Relaxed crystal structures

Pd9ZnSb2 (P4/mmm), relaxed in r2SCAN:
{"group": "P4/mmm", "cell": {"a": 3.985, "c": 11.828}, "sites": [["Pd", "1a", 0, 0, 0], ["Pd", "2e", 0, 0.5, 0.5], ["Pd", "2g", 0, 0, 0.3337], ["Pd", "4i", 0, 0.5, 0.1602], ["Zn", "1c", 0.5, 0.5, 0], ["Sb", "2h", 0.5, 0.5, 0.3213]]}

Zn2TlSb2 (I4cm), relaxed in r2SCAN:
{"group": "I4cm", "cell": {"a": 8.457, "c": 7.358}, "sites": [["Zn", "8c", 0.1411, 0.6411, 0], ["Tl", "4a", 0, 0, 0.1358], ["Sb", "8c", 0.1539, 0.6539, 0.3581]]}

BaZnSb2 (Pnma), relaxed in r2SCAN:
{"group": "Pnma", "cell": {"a": 24.077, "b": 4.475, "c": 4.561}, "sites": [["Ba", "4c", 0.1173, 0.25, 0.2203], ["Zn", "4c", 0.2501, 0.25, 0.7188], ["Sb", "4c", 0.0017, 0.25, 0.7075], ["Sb", "4c", 0.316, 0.25, 0.2189]]}

Ce2ZnSb4 (P-4m2), relaxed in r2SCAN:
{"group": "P-4m2", "cell": {"a": 4.368, "c": 10.27}, "sites": [["Ce", "2g", 0, 0.5, 0.2504], ["Zn", "1a", 0, 0, 0], ["Sb", "1c", 0.5, 0.5, 0.5], ["Sb", "1d", 0, 0, 0.5], ["Sb", "2g", 0, 0.5, 0.8493]]}
